Relaxed crystal structures

AlBO3 (R-3c), relaxed in PBE0:
{"group": "R-3c", "cell": {"a": 4.458, "c": 13.755}, "sites": [["Al", "6b", 0, 0, 0], ["B", "6a", 0, 0, 0.25], ["O", "18e", 0.3082, 0, 0.25]]}

CdCO3 (R-3c), relaxed in PBE0:
{"group": "R-3c", "cell": {"a": 4.938, "c": 16.481}, "sites": [["Cd", "6b", 0, 0, 0], ["C", "6a", 0, 0, 0.25], ["O", "18e", 0.2592, 0, 0.25]]}

ZnCO3 (R-3c), relaxed in PBE0:
{"group": "R-3c", "cell": {"a": 4.655, "c": 15.099}, "sites": [["Zn", "6b", 0, 0, 0], ["C", "6a", 0, 0, 0.25], ["O", "18e", 0.2747, 0, 0.25]]}

PbCO3 (R-3c), relaxed in PBE0:
{"group": "R-3c", "cell": {"a": 5.259, "c": 18.815}, "sites": [["Pb", "6b", 0, 0, 0], ["C", "6a", 0, 0, 0.25], ["O", "18e", 0.2439, 0, 0.25]]}

SbCN3 (R-3c), relaxed in PBE0:
{"group": "R-3c", "cell": {"a": 4.715, "c": 14.817}, "sites": [["Sb", "6b", 0, 0, 0], ["C", "6a", 0, 0, 0.25], ["N", "18e", 0.2848, 0, 0.25]]}

SbCN3 (R-3c), relaxed in r2SCAN:
{"group": "R-3c", "cell": {"a": 4.741, "c": 14.892}, "sites": [["Sb", "6b", 0, 0, 0], ["C", "6a", 0, 0, 0.25], ["N", "18e", 0.2843, 0, 0.25]]}

BaCO3 (R-3c), relaxed in PBE0:
{"group": "R-3c", "cell": {"a": 5.408, "c": 20.24}, "sites": [["Ba", "6b", 0, 0, 0], ["C", "6a", 0, 0, 0.25], ["O", "18e", 0.2372, 0, 0.25]]}
